Relaxed structures: amorphous SiO2/HfO2 with an oxide layer of 50% Ba and 50% Be

Each slab has the added oxide between SiO2 below and HfO2 above. Learned potentials melted, quenched and relaxed it. DFT then relaxed only its middle, for up to 12 steps.

A slab (Ba4Be4Hf24O104Si24), relaxed in r2SCAN:
160
Lattice="10.5 0 0 0 10.5 0 0 0 29" pbc="T T F"
O 4.816 9.271 5.441
O 5.303 1.534 5.567
O 2.946 6.941 5.664
O 7.318 10.379 5.652
O 1.127 8.597 5.755
O 5.71 4.229 5.868
Si 5.718 0.02 6.014
O 1.994 0.681 6.084
O 5.503 6.865 6.149
O 0.053 6.23 6.231
Si 4.252 7.87 6.157
Si 1.434 7.113 6.35
Si 5.011 2.874 6.449
O 3.381 3.003 6.415
O 7.854 5.862 6.367
O 9.991 10.393 6.358
O 0.699 2.908 6.524
O 8.59 2.023 6.641
Si 1.025 9.971 6.583
Si 8.499 0.38 6.664
Si 6.28 5.552 6.655
Si 2.096 2.129 6.84
Si 9.253 5.872 7.199
Si 9.8 2.844 7.371
O 5.594 0.103 7.637
O 3.852 8.416 7.623
O 9.397 4.352 7.737
O 5.571 2.79 7.993
O 1.685 7.072 7.969
O 1.512 9.627 8.113
O 8.112 10.235 8.107
O 6.005 5.307 8.256
O 2.183 1.842 8.445
O 9.069 6.907 8.462
Si 2.499 8.381 8.505
O 10.091 1.973 8.708
Si 6.66 10.375 8.819
Si 5.738 3.947 9.132
O 6.323 8.929 9.402
Si 0.978 1.736 9.543
O 6.458 0.95 9.979
O 4.384 4.117 10.031
O 2.943 8.149 10.047
O 6.932 3.602 10.139
Si 9.307 7.24 10.071
O 0.966 0.382 10.422
O 1.138 3.021 10.523
O 10.166 8.591 10.456
O 9.821 5.872 10.781
O 7.916 7.487 10.858
Si 6.583 8.343 10.863
O 5.398 7.294 11.072
Si 3.799 7.544 11.321
Si 0.249 9.802 11.438
Si 6.007 0.627 11.498
Si 4.096 4.54 11.573
Si 6.904 3.445 11.744
O 3.394 5.993 11.66
O 4.472 0.565 11.847
O 6.672 9.648 11.899
Si 1.381 3.32 12.075
O 8.325 3.993 12.208
Si 9.478 5.179 12.228
O 9.662 0.271 12.283
O 6.702 1.907 12.29
O 2.984 3.603 12.328
O 5.587 4.321 12.307
O 0.426 4.505 12.614
O 3.755 8.521 12.55
O 1.156 9.179 12.606
Be 3.708 10.027 12.688
O 1.078 2.024 12.981
O 8.938 6.155 13.342
Si 10.301 1.13 13.568
O 3.116 10.462 14.033
Be 1.652 9.812 14.084
O 9.269 2.086 14.326
O 0.469 0.149 14.623
Ba 10.309 7.737 14.619
Ba 7.005 0.342 14.806
Ba 6.774 5.612 14.753
Ba 2.949 2.275 15.072
Be 3.449 9.448 15.198
Be 9.739 3.131 15.422
O 2.017 8.833 15.481
O 4.952 3.962 15.628
O 8.304 8.912 15.586
O 4.858 9.478 15.76
O 8.488 3.911 15.924
O 0.696 3.3 16.067
O 10.256 7.818 17.282
O 6.872 0.128 17.434
O 2.905 0.174 17.4
O 6.624 5.456 17.445
Hf 4.825 4.255 17.523
O 3.014 5.388 17.482
Hf 1.475 9.081 17.537
Hf 8.483 9.055 17.517
O 10.195 10.371 17.522
O 3.301 8.11 17.626
O 6.585 8.082 17.553
Hf 4.981 9.265 17.737
O 3.366 2.857 17.848
Hf 1.427 4.069 17.793
Hf 8.167 4.108 17.847
O 10.097 5.032 17.799
O 6.276 2.972 18.234
O 8.681 2.345 18.679
Hf 2.958 1.265 19.012
Hf 6.851 1.257 19.043
O 1.15 2.431 18.951
Hf 10.167 1.051 19.1
Hf 10.188 6.61 19.06
Hf 3.187 6.699 19.102
Hf 6.614 6.729 19.109
O 8.471 7.718 19.151
O 1.39 7.768 19.189
O 4.904 0.325 19.324
O 4.933 7.88 19.441
O 4.875 5.294 19.483
O 1.434 10.426 19.539
O 1.451 5.243 19.575
O 8.277 5.236 19.585
O 8.416 10.443 19.572
O 3.153 1.165 21.196
O 6.649 1.162 21.198
O 10.153 1.161 21.202
O 3.155 6.415 21.204
O 6.65 6.412 21.207
O 10.15 6.411 21.206
O 3.147 3.888 21.398
O 6.649 3.887 21.398
O 10.153 3.884 21.397
O 3.149 9.14 21.401
O 6.651 9.134 21.396
O 10.15 9.135 21.393
Hf 1.4 5 21.691
Hf 4.899 5.002 21.691
Hf 8.402 5.001 21.689
Hf 4.902 10.249 21.684
Hf 1.399 10.251 21.683
Hf 8.4 10.25 21.683
Hf 3.15 2.412 22.783
Hf 6.648 2.414 22.781
Hf 10.151 2.415 22.784
Hf 3.15 7.665 22.788
Hf 6.651 7.663 22.788
Hf 10.151 7.667 22.785
O 1.408 1.119 23.156
O 4.902 1.119 23.156
O 8.393 1.122 23.154
O 1.398 3.559 23.216
O 4.896 3.559 23.212
O 8.402 3.561 23.209
O 1.406 6.372 23.16
O 4.901 6.368 23.166
O 8.402 6.371 23.162
O 1.396 8.812 23.21
O 4.902 8.809 23.209
O 8.401 8.813 23.209

A slab (Ba4Be4Hf24O104Si24), relaxed in r2SCAN:
160
Lattice="10.5 0 0 0 10.5 0 0 0 29" pbc="T T F"
O 3.835 1.949 5.427
O 5.42 7.312 5.426
O 4.566 9.791 5.509
O 7.179 9.641 5.588
O 4.214 4.76 5.674
O 2.009 0.063 5.861
O 0.617 8.298 5.918
O 9.753 10.49 5.919
O 2.869 7.014 5.965
Si 5.799 8.831 5.992
Si 3.579 0.453 6.07
O 0.619 5.64 6.053
Si 4.319 6.324 6.169
O 7.817 1.751 6.277
Si 3.627 3.347 6.273
Si 8.202 0.136 6.399
Si 0.658 9.84 6.415
O 2.006 3.444 6.451
Si 1.352 7.005 6.513
O 9.778 3.491 6.561
Si 0.667 4.243 6.883
Si 8.435 2.931 7.261
O 3.978 0.544 7.648
O 5.976 8.555 7.585
O 4.425 3.103 7.669
O 7.401 4.099 7.784
O 4.625 6.351 7.772
O 0.725 9.852 8.024
O 8.092 10.269 7.994
O 1.272 7.04 8.147
Si 4.677 1.736 8.507
O 0.771 4.534 8.482
O 8.822 2.155 8.628
Si 5.634 7.336 8.598
O 6.238 1.427 8.831
Si 7.788 0.97 9.042
O 6.863 6.361 9.048
Si 6.943 4.747 9.202
Si 1.551 5.772 9.197
Si 1.135 9.906 9.589
O 3.03 5.393 9.727
O 2.717 9.586 9.662
O 5.487 4.407 9.797
O 4.786 7.998 9.784
O 3.919 1.855 9.935
O 0.733 0.879 10.094
O 8.13 4.338 10.221
O 0.711 6.181 10.479
O 7.896 0.496 10.589
Si 3.755 8.878 10.681
Si 4.323 5.086 10.753
O 0.457 8.98 10.804
O 1.819 2.877 11.206
Si 0.587 1.867 11.361
Si 3.408 2.413 11.364
O 9.514 2.251 11.487
O 8.764 6.535 11.486
O 4.753 9.757 11.525
Si 8.351 4.874 11.735
O 4.691 6.307 11.681
O 3.998 3.855 11.766
Si 10.326 6.139 11.776
O 2.723 8.262 11.845
Si 8.418 1.162 11.978
Si 1.158 8.526 12.216
O 9.933 4.653 12.302
Ba 6.708 7.888 12.306
O 3.705 1.409 12.589
Be 4.581 0.15 12.738
O 7.168 4.653 12.684
O 0.867 1.272 12.843
O 0.59 7.105 12.816
O 7.287 1.784 12.943
O 9.108 10.475 12.879
O 0.907 9.419 13.548
Be 6.497 0.883 13.739
Si 10.475 0.256 13.779
O 5.675 10.184 13.835
Ba 3.494 6.513 14.053
O 6.231 6.808 14.353
Ba 2.484 2.526 14.838
O 10.256 0.943 15.183
Ba 6.844 4.443 15.154
O 4.169 4.564 15.415
O 4.573 8.46 15.526
Be 4.95 10.058 15.501
O 4.152 0.932 15.595
Be 5.742 7.383 15.603
O 5.716 6.599 16.983
O 0.391 3.022 17.129
O 8.369 3.073 17.135
O 5.711 10.043 17.062
O 5.631 2.946 17.185
O 0.376 6.409 17.204
O 8.395 6.374 17.218
O 0.391 9.81 17.239
O 8.435 9.887 17.188
O 3.091 2.928 17.31
O 3.171 6.512 17.285
Hf 9.758 1.115 17.364
Hf 4.315 4.671 17.435
O 3.171 9.92 17.471
Hf 4.411 1.236 17.575
Hf 4.353 8.254 17.624
Hf 9.707 4.693 17.692
Hf 9.714 8.155 17.657
Hf 7.022 2.952 18.706
Hf 7.003 6.48 18.715
Hf 7.047 9.998 18.682
Hf 1.729 2.933 18.796
O 5.89 4.78 18.826
Hf 1.779 6.425 18.781
Hf 1.728 9.923 18.811
O 0.593 1.19 18.881
O 5.914 1.195 19.013
O 5.883 8.243 18.958
O 8.441 1.218 19.066
O 0.599 4.684 19.111
O 0.592 8.137 19.099
O 3.115 4.697 19.175
O 8.394 4.689 19.233
O 8.403 8.182 19.195
O 3.095 1.238 19.25
O 3.092 8.143 19.27
O 1.981 2.941 20.892
O 7.226 2.957 20.891
O 1.985 6.444 20.893
O 7.23 6.446 20.891
O 1.978 9.95 20.886
O 7.228 9.944 20.884
O 4.505 2.951 21.09
O 9.755 2.95 21.085
O 4.508 6.448 21.086
O 9.76 6.444 21.08
O 4.505 9.949 21.079
O 9.752 9.946 21.09
Hf 3.39 1.198 21.372
Hf 8.643 1.198 21.372
Hf 3.392 4.699 21.378
Hf 8.639 4.699 21.375
Hf 3.392 8.199 21.37
Hf 8.641 8.194 21.372
Hf 0.726 2.946 22.474
Hf 5.976 2.95 22.476
Hf 0.725 6.444 22.473
Hf 5.977 6.449 22.476
Hf 0.728 9.945 22.471
Hf 5.976 9.948 22.467
O 2.019 1.194 22.846
O 7.268 1.2 22.839
O 2.019 4.694 22.848
O 2.019 8.201 22.84
O 7.27 8.199 22.843
O 4.829 1.197 22.898
O 10.079 1.199 22.899
O 4.828 4.702 22.907
O 7.27 4.701 22.85
O 10.078 4.699 22.902
O 4.829 8.202 22.897
O 10.079 8.191 22.899

A slab (Ba4Be4Hf24O104Si24), relaxed in r2SCAN:
160
Lattice="10.5 0 0 0 10.5 0 0 0 29" pbc="T T F"
O 3.696 0.195 5.445
O 1.957 2.213 5.483
O 0.95 10.071 5.532
O 6.264 9.827 5.646
O 7.103 7.134 5.819
O 8.821 9.131 5.828
Si 2.177 0.62 5.905
O 6.562 4.452 5.913
O 9.173 5.46 5.909
O 1.336 4.87 5.999
O 0.394 7.495 6.16
Si 5.102 0.3 6.302
Si 2.313 3.588 6.349
O 3.919 3.954 6.258
Si 7.304 8.705 6.274
Si 10.387 9.056 6.316
O 5.554 1.892 6.422
Si 7.601 5.665 6.356
Si 0.138 5.901 6.51
Si 5.445 3.518 6.716
O 2.238 0.575 7.514
O 4.855 10.169 7.786
O 2.057 3.175 7.897
O 6.982 8.707 7.887
O 10.259 9.547 7.859
O 7.612 5.646 7.978
O 0.058 5.784 8.124
O 5.776 3.847 8.306
O 2.907 5.648 8.258
Si 1.889 1.726 8.581
O 4.657 7.613 8.691
Si 5.565 8.991 8.652
O 0.335 1.472 8.978
Si 1.445 5.786 8.98
Si 6.919 4.729 9.11
Si 10.296 10.442 9.188
Si 3.431 6.825 9.331
O 1.824 7.321 9.497
O 8.662 0.104 9.64
O 2.847 1.513 9.797
O 6.083 9.616 10.043
O 8.143 3.967 10.096
O 1.207 4.78 10.181
O 6.319 5.732 10.171
O 0.451 9.719 10.487
Ba 9.139 6.884 10.583
O 3.826 6.21 10.706
Si 7.552 9.96 10.695
Be 5.157 5.623 11.119
Si 2.911 1.561 11.394
O 8.167 8.769 11.489
O 4.406 1.059 11.595
Si 8.77 3.928 11.713
Si 1.432 4.243 11.705
O 2.537 3.067 11.843
O 7.041 0.584 11.934
O 10.418 3.677 11.923
Si 0.496 10.197 12.072
O 1.821 0.641 12.152
O 9.685 0.592 12.417
O 8.492 5.315 12.429
O 4.897 5.06 12.489
O 8.154 2.708 12.615
O 2.027 5.434 12.63
Si 5.453 0.657 12.763
Si 8.293 1.135 13.034
Si 3.609 5.904 13.048
O 3.788 7.524 12.951
O 0.675 8.946 13.073
O 5.27 9.618 13.143
O 5.333 1.744 13.875
Si 4.267 8.662 14.006
O 2.919 9.531 14.331
O 7.828 0.742 14.478
Ba 6.375 4.028 14.535
O 3.769 5.667 14.615
Si 1.331 9.152 14.613
Ba 2.819 1.632 15.146
Ba 10.242 5.529 15.132
O 0.727 0.012 15.221
O 1.635 3.901 15.396
O 5.014 8.278 15.358
O 1.215 7.892 15.577
Be 7.654 10.203 15.682
O 8.882 9.315 15.806
O 8.51 3.88 16.018
O 4.514 3.453 16.232
Hf 3.068 4.881 16.23
Be 10.084 10.368 16.303
O 6.823 9.839 17.03
O 9.788 1.218 17.249
O 2.003 6.09 17.427
O 4.467 6.229 17.364
Hf 5.168 8.196 17.361
O 9.952 6.872 17.541
O 3.477 1.213 17.619
O 6.954 7.133 17.561
Hf 8.534 8.434 17.634
O 10.452 9.421 17.593
Hf 8.721 2.925 17.682
O 3.238 8.818 17.67
O 6.728 2.113 17.758
Hf 1.406 8.029 17.793
Hf 4.757 2.782 18.101
O 2.845 3.842 18.419
O 0.12 3.858 18.374
Be 1.454 3.117 18.698
O 8.232 4.582 18.836
Hf 6.821 0.451 19.028
O 5.25 9.587 19
Hf 10.328 0.356 19.133
Hf 10.032 5.65 19.137
Hf 3.401 5.757 19.081
Hf 3.386 10.461 19.14
O 5.211 4.439 19.184
Hf 6.688 5.847 19.161
O 8.47 9.707 19.174
O 1.537 9.622 19.382
O 1.369 1.8 19.52
O 8.596 1.711 19.596
O 1.463 6.803 19.61
O 4.985 7.027 19.642
O 5.003 1.515 19.683
O 8.483 6.975 19.656
O 3.25 0.51 21.256
O 6.755 0.51 21.257
O 10.253 0.509 21.258
O 3.258 5.76 21.257
O 6.759 5.76 21.253
O 10.255 5.759 21.255
O 6.756 8.287 21.448
O 3.259 3.037 21.457
O 6.761 3.038 21.454
O 10.258 3.037 21.455
O 3.258 8.289 21.451
O 10.258 8.287 21.451
Hf 1.507 1.925 21.742
Hf 5.01 1.927 21.741
Hf 8.508 1.925 21.743
Hf 1.508 7.176 21.738
Hf 5.007 7.176 21.736
Hf 8.507 7.176 21.736
Hf 3.259 4.511 22.843
Hf 6.761 4.515 22.841
Hf 10.258 4.511 22.843
Hf 3.256 9.763 22.841
Hf 6.756 9.76 22.84
Hf 10.256 9.762 22.841
O 1.505 0.557 23.215
O 5.004 0.558 23.213
O 8.506 0.558 23.218
O 1.508 5.807 23.211
O 5.01 5.808 23.21
O 8.507 5.811 23.214
O 1.507 3.365 23.27
O 5.011 3.368 23.267
O 8.509 3.368 23.267
O 1.506 8.616 23.263
O 5.007 8.616 23.264
O 8.505 8.617 23.26

A slab (Ba4Be4Hf24O104Si24), relaxed in r2SCAN:
160
Lattice="10.5 0 0 0 10.5 0 0 0 29" pbc="T T F"
O 8.274 3.358 5.47
O 6.327 1.685 5.551
O 5.627 4.313 5.785
O 10.084 5.055 5.879
O 4.597 10.316 5.911
O 1.891 0.118 6.01
Si 6.782 3.162 6.042
O 0.167 2.249 6.184
Si 9.652 3.538 6.326
O 1.067 7.062 6.332
O 9.786 10.264 6.311
O 9.02 7.674 6.351
O 7.184 9.766 6.413
Si 5.993 0.391 6.479
O 3.303 5.57 6.626
O 3.271 8.268 6.551
Si 3.222 9.884 6.631
Si 0.534 0.724 6.713
Si 10.114 6.482 6.689
Si 8.67 9.215 6.842
Si 2.508 6.942 7.043
Si 4.653 4.762 7.051
O 6.888 3.154 7.67
O 4.352 3.371 7.887
O 9.363 3.619 7.909
O 5.704 0.952 8.003
O 5.41 5.811 8.017
O 3.261 10.345 8.183
O 0.81 0.624 8.343
O 9.987 6.098 8.281
Si 5.638 2.513 8.476
O 8.748 9.251 8.463
O 2.224 7.022 8.636
Si 9.175 4.836 8.948
O 6.569 7.898 8.961
Si 2.168 0.381 9.233
O 7.698 5.417 9.212
Si 6.348 6.304 9.217
Si 7.858 8.67 9.671
O 2.657 1.96 9.876
O 6.135 2.512 9.945
O 2.535 4.688 10.097
Si 2.116 6.287 10.095
O 9.41 4.031 10.337
O 1.808 10.051 10.512
O 8.808 7.724 10.61
O 5.607 6.31 10.66
O 7.385 9.854 10.691
Si 2.889 3.252 10.844
O 0.636 6.394 10.81
O 3.123 7.092 11.075
O 5.052 8.932 11.399
Si 5.855 2.606 11.498
O 4.392 3.312 11.546
Si 9.775 6.878 11.598
Si 4.68 7.319 11.578
Si 8.64 4.056 11.793
Si 6.232 9.966 11.842
O 5.865 1.056 12.038
O 7.059 3.601 11.978
Ba 0.439 0.631 12.231
O 1.983 3.215 12.221
O 8.898 5.629 12.186
O 9.459 3.007 12.679
O 10.322 7.735 12.854
O 4.683 6.925 13.101
O 6.693 9.476 13.323
Si 2.41 2.841 13.82
Be 10.323 3.455 13.801
Ba 2.199 6.558 13.776
O 3.402 1.63 13.873
O 1.311 9.443 14.095
Si 10.46 8.628 14.275
O 9.106 9.54 14.26
O 0.89 2.499 14.392
O 7.847 7.186 14.354
O 10.461 4.836 14.497
Si 7.644 8.776 14.463
O 2.731 4.15 14.746
Ba 3.926 9.952 14.92
Ba 5.3 5.266 15.023
O 7.565 4.433 15.135
Hf 8.848 5.717 15.403
O 0.022 7.576 15.508
O 3.615 7.429 15.7
O 7.009 9.031 15.908
Hf 0.932 4.009 16.188
O 0.175 2.308 16.898
O 9.665 4.574 17.098
O 2.668 0.9 17.243
O 1.485 5.922 17.161
Be 1.226 1.363 17.344
O 8.674 6.715 17.276
O 5.206 3.956 17.463
O 5.672 6.654 17.452
O 2.318 3.579 17.645
Hf 0.225 7.64 17.64
Hf 3.803 7.635 17.58
O 1.966 8.71 17.614
O 9.182 9.113 17.591
O 5.151 9.203 17.555
Hf 7.187 8.057 17.674
Hf 3.982 2.481 18.099
O 5.965 1.538 18.331
Be 10.138 2.375 18.448
O 8.652 1.681 18.589
Be 7.265 2.361 18.622
O 0.548 0.933 18.785
Hf 1.908 5.016 19.03
Hf 5.553 5.19 18.99
Hf 8.95 5.192 18.961
O 3.616 6.144 18.982
Hf 2.149 10.154 19.081
Hf 9.239 10.322 19.112
O 0.146 6.304 19.233
Hf 5.357 10.325 19.172
O 7.286 6.349 19.323
O 7.259 3.736 19.392
O 7.256 9.334 19.381
O 3.714 0.983 19.511
O 0.102 3.624 19.454
O 3.81 3.721 19.645
O 3.748 8.902 19.592
O 0.323 9.002 19.569
O 2.005 4.886 21.209
O 5.506 4.89 21.21
O 8.998 4.891 21.211
O 2.005 10.135 21.204
O 5.506 10.139 21.206
O 8.996 10.139 21.206
O 2.008 2.36 21.4
O 5.51 2.362 21.405
O 9.008 2.363 21.403
O 2.007 7.609 21.402
O 5.508 7.612 21.406
O 9.006 7.612 21.404
Hf 0.258 3.475 21.692
Hf 3.758 3.475 21.691
Hf 7.258 3.48 21.694
Hf 0.258 8.723 21.688
Hf 3.759 8.724 21.689
Hf 7.257 8.729 21.691
Hf 2.008 0.888 22.787
Hf 5.509 0.889 22.791
Hf 9.007 0.89 22.79
Hf 2.008 6.138 22.792
Hf 5.509 6.14 22.795
Hf 9.006 6.141 22.795
O 0.259 2.035 23.216
O 3.757 2.035 23.217
O 7.259 2.037 23.218
O 0.256 4.845 23.163
O 3.758 4.844 23.165
O 7.255 4.846 23.173
O 0.258 7.287 23.217
O 3.757 7.287 23.219
O 7.259 7.288 23.22
O 0.255 10.094 23.157
O 3.757 10.094 23.16
O 7.256 10.095 23.167

A slab (Ba4Be4Hf24O104Si24), relaxed in r2SCAN:
160
Lattice="10.5 0 0 0 10.5 0 0 0 29" pbc="T T F"
O 10.432 10.447 5.248
O 2.629 0.649 5.349
O 0.204 5.222 5.346
O 7.85 9.579 5.371
O 0.784 2.546 5.526
O 2.8 4.302 5.465
O 8.093 5.905 5.537
O 5.471 4.987 5.577
O 6.049 7.687 5.73
O 9.876 7.841 5.699
O 5.212 10.276 5.745
Si 1.084 0.961 5.829
Si 1.238 4.073 5.927
Si 9.383 9.387 5.941
Si 6.55 6.152 6.044
Si 9.622 6.257 6.046
O 4.524 2.376 6.061
Si 6.425 9.243 6.129
Si 4.026 0.804 6.217
Si 4.257 4.004 6.161
O 1.032 0.646 7.417
O 1.184 4.244 7.539
O 9.28 9.691 7.546
O 6.723 6.075 7.638
O 4.113 4.438 7.718
O 9.85 6.064 7.665
O 6.734 9.429 7.731
O 3.598 0.367 7.75
Si 2.177 0.593 8.539
Si 8.024 10.09 8.494
O 7.815 1.216 8.585
Si 0.467 5.274 8.559
O 5.628 2.714 8.864
Si 4.692 4.03 9.149
Si 6.679 6.214 9.253
O 1.39 6.327 9.354
O 1.928 9.749 9.412
O 2.229 1.825 9.527
Si 6.944 2.13 9.592
O 10.194 4.372 9.628
O 5.598 5.175 9.805
O 6.075 7.659 9.775
O 7.88 3.322 10.026
O 8.087 5.919 9.986
O 8.251 9.461 9.996
O 3.479 3.926 10.186
Si 8.827 4.517 10.463
O 4.285 9.47 10.57
O 10.295 7.932 10.749
Si 2.762 2.633 10.833
Si 1.096 6.934 10.844
Si 2.658 9.376 10.785
O 6.517 1.35 10.95
Si 5.278 8.279 11.001
O 2.42 7.831 11.183
Si 9.096 8.872 11.283
O 3.973 1.824 11.586
O 1.584 2.901 11.82
O 9.142 4.427 12.021
O 0.875 5.883 11.992
O 9.811 10.208 11.971
O 2.065 10.279 11.992
Si 5.476 1.791 12.159
O 8.111 8.115 12.354
Be 9.996 5.598 12.51
O 5.269 7.837 12.457
O 5.976 3.297 12.671
Si 0.693 10.43 12.874
O 6.901 5.726 13.183
Be 1.574 2.641 13.298
O 5.721 0.803 13.365
Ba 8.262 1.639 13.483
O 0.6 1.368 13.622
Si 7.925 6.948 13.585
O 9.427 6.352 13.708
Si 6.128 4.468 13.863
O 0.68 9.255 13.982
O 2.247 3.58 14.31
Ba 3.507 8.324 14.321
O 4.66 4.798 14.423
Be 3.109 4.878 14.645
O 7.454 7.436 15.049
O 7.034 3.736 15.062
Ba 4.29 2.056 15.203
Ba 0.076 4.577 15.208
O 8.65 0.035 15.381
O 2.464 6.12 15.355
O 2.908 10.491 15.486
Hf 10.472 9.895 15.753
O 0.731 0.888 16.893
O 6.283 1.563 16.994
O 8.89 1.958 17.017
O 8.445 5.295 17.033
Hf 7.711 7.234 17.045
O 3.6 8.343 17.015
O 9.18 8.694 16.977
Hf 7.598 3.437 17.136
O 1.125 8.712 17.058
Hf 7.737 0.122 17.339
O 0.585 5.519 17.287
O 6.544 8.945 17.321
Hf 2.341 6.589 17.372
Hf 2.621 10.345 17.396
O 3.359 1.87 17.61
O 3.216 4.696 17.573
O 6.108 6.542 18.148
Be 2.803 3.233 18.336
O 6.155 3.636 18.451
Hf 4.962 8.37 18.512
Hf 10.363 1.763 18.595
Hf 10.377 8.716 18.725
O 4.23 10.279 18.718
O 9.243 0.003 18.777
Hf 5.091 1.709 18.804
O 9.133 3.499 18.843
Hf 9.904 5.361 18.818
Hf 4.723 5.06 18.907
O 1.356 3.158 19.025
O 3.693 6.829 18.999
O 8.856 7.124 18.994
O 1.084 7.03 19.142
O 6.727 0.377 19.225
O 1.308 10.333 19.187
O 3.903 3.305 19.563
O 5.514 8.531 20.569
O 0.133 1.614 20.8
O 0.2 5.174 20.759
O 5.445 5.433 20.779
O 5.519 1.72 20.933
O 2.784 5.223 20.935
O 0.16 8.656 20.851
O 2.707 8.685 20.876
O 2.724 1.567 21.021
Hf 1.884 3.431 21.163
O 7.979 4.924 21.225
Hf 1.677 6.886 21.182
Hf 1.595 10.382 21.246
Hf 6.71 10.38 21.169
Hf 6.92 6.75 21.352
O 7.955 8.776 21.396
O 8.029 1.292 21.821
Hf 6.831 3.229 22.311
Hf 4.194 8.658 22.29
Hf 9.558 5.11 22.409
Hf 4.313 5.359 22.444
Hf 9.616 8.451 22.447
Hf 4.246 1.472 22.543
Hf 9.791 1.772 22.542
O 3.47 3.436 22.613
O 0.554 3.435 22.689
O 5.542 7.188 22.727
O 5.489 10.195 22.739
O 0.364 6.862 22.751
O 3.05 6.976 22.78
O 8.424 6.802 22.87
O 2.939 10.319 22.852
O 10.462 10.346 22.895
O 6.002 4.715 23.231
O 8.641 3.382 23.251
O 5.771 2.162 23.551

A slab (Ba4Be4Hf24O104Si24), relaxed in r2SCAN:
160
Lattice="10.5 0 0 0 10.5 0 0 0 28" pbc="T T F"
O 8.019 7.15 5.024
O 6.321 9.27 5.129
O 5.318 6.712 5.275
O 4.869 4.063 5.416
O 8.17 0.663 5.479
Si 6.573 7.713 5.601
O 5.598 1.404 5.651
O 0.346 6.641 5.671
O 3.066 2.214 5.829
Si 6.651 0.181 5.916
O 2.818 5.676 5.922
Si 4.449 5.534 6.016
O 0.367 1.914 6.067
Si 4.62 2.615 6.149
Si 9.285 6.987 6.062
O 8.524 3.012 6.248
Si 9.27 1.555 6.344
O 1.88 10.378 6.394
Si 1.857 1.486 6.626
Si 1.638 6.504 6.672
O 9.398 8.479 6.714
O 8.886 5.684 6.944
O 2.342 7.92 6.992
O 6.735 7.722 7.221
Si 8.494 4.187 7.361
O 6.513 10.289 7.514
O 4.791 5.529 7.611
Si 1.972 9.331 7.627
O 9.37 0.597 7.667
O 4.869 2.918 7.75
Si 9.541 9.507 7.97
O 7.057 4.287 8.061
O 1.124 5.967 8.139
O 2.27 1.735 8.214
Si 6.81 8.898 8.331
O 9.59 3.572 8.389
Si 5.484 4.293 8.406
O 0.569 9.319 8.464
O 3.149 9.835 8.619
O 8.324 9.07 8.955
Si 3.157 0.834 9.272
O 5.888 8.504 9.579
O 4.731 1.153 9.651
O 7.531 1.893 9.703
Si 8.96 2.839 9.772
Si 1.331 6.108 9.778
O 5.172 4.399 9.943
O 2.536 7.256 10.09
O 10.21 1.935 10.229
O 1.912 4.754 10.377
Si 6.152 1.377 10.455
O 0.031 6.692 10.494
O 2.261 0.948 10.619
O 8.583 3.98 10.84
Si 5.708 8.956 11.113
Si 0.914 1.62 11.26
O 6.397 10.453 11.262
O 4.103 9.055 11.363
Be 2.428 3.964 11.528
Si 5.259 3.999 11.485
Si 2.859 7.993 11.456
O 5.817 2.452 11.634
Be 9.625 7.134 11.626
O 1.437 2.883 12.106
O 1.744 8.968 12.066
O 3.849 4.082 12.211
Si 8.125 4.702 12.229
O 6.444 4.87 12.184
O 0.22 0.545 12.261
O 6.255 8.025 12.286
O 9.612 8.587 12.266
O 8.755 6.144 12.404
O 3.201 6.989 12.715
Si 0.355 9.478 12.714
O 8.382 3.764 13.512
Be 5.853 7.389 13.601
Ba 7.849 9.968 13.949
Ba 3.506 10.115 14.082
Si 3.411 6.478 14.24
O 5.041 6.113 14.314
O 0.525 9.565 14.312
Ba 0.329 3.475 14.361
Ba 6.109 3.579 14.565
O 2.336 5.429 14.84
O 5.692 1.005 14.885
O 6.037 8.237 14.867
Be 0.455 0.342 15.203
O 9.526 1.153 15.184
O 1.886 1.255 15.167
O 3.217 7.683 15.362
Hf 5.874 6.89 16.321
O 0.316 5.205 16.729
O 7.389 5.367 16.662
Hf 2.075 6.471 16.719
O 0.384 7.722 16.727
O 7.735 7.838 16.711
Hf 5.699 1.06 16.798
O 3.872 10.462 16.8
O 7.517 10.473 16.802
O 0.438 2.504 16.929
O 0.511 10.492 16.898
O 7.187 2.524 17.038
O 4.124 5.704 16.954
Hf 9.153 1.342 17.133
Hf 2.21 1.366 17.128
O 4.344 2.617 17.092
Hf 9.252 6.629 17.189
O 5.548 8.055 17.956
O 2.398 8.031 18.143
Hf 0.462 3.913 18.332
Hf 7.533 4.079 18.288
Hf 3.888 4.199 18.292
Hf 0.539 9.092 18.296
Hf 7.512 9.152 18.291
Hf 3.956 9.245 18.386
O 2.257 2.886 18.528
O 9.17 2.857 18.58
O 2.136 5.378 18.663
O 9.271 8.004 18.673
O 2.212 0.026 18.827
O 5.735 0.021 18.779
O 9.198 0.01 18.772
O 9.164 5.348 18.779
O 5.743 4.849 18.867
O 0.463 4.106 20.458
O 3.958 4.107 20.46
O 7.467 4.11 20.46
O 0.458 9.357 20.453
O 3.968 9.358 20.454
O 7.462 9.359 20.453
O 0.467 1.385 20.641
O 3.961 1.386 20.646
O 7.464 1.385 20.646
O 3.963 6.633 20.648
O 7.461 6.634 20.649
O 0.464 6.631 20.651
Hf 2.213 0.268 20.932
Hf 5.712 0.268 20.934
Hf 9.214 0.266 20.933
Hf 2.212 5.514 20.943
Hf 5.712 5.518 20.94
Hf 9.212 5.515 20.943
Hf 0.465 2.85 22.039
Hf 3.962 2.85 22.041
Hf 7.466 2.851 22.039
Hf 0.463 8.101 22.037
Hf 3.964 8.102 22.037
Hf 7.463 8.105 22.038
O 2.208 4.141 22.417
O 5.713 4.144 22.411
O 9.217 4.143 22.417
O 2.21 9.392 22.4
O 5.715 9.397 22.409
O 9.212 9.395 22.408
O 2.212 1.698 22.466
O 5.712 1.704 22.462
O 9.216 1.701 22.459
O 2.215 6.951 22.469
O 5.711 6.954 22.466
O 9.211 6.953 22.466
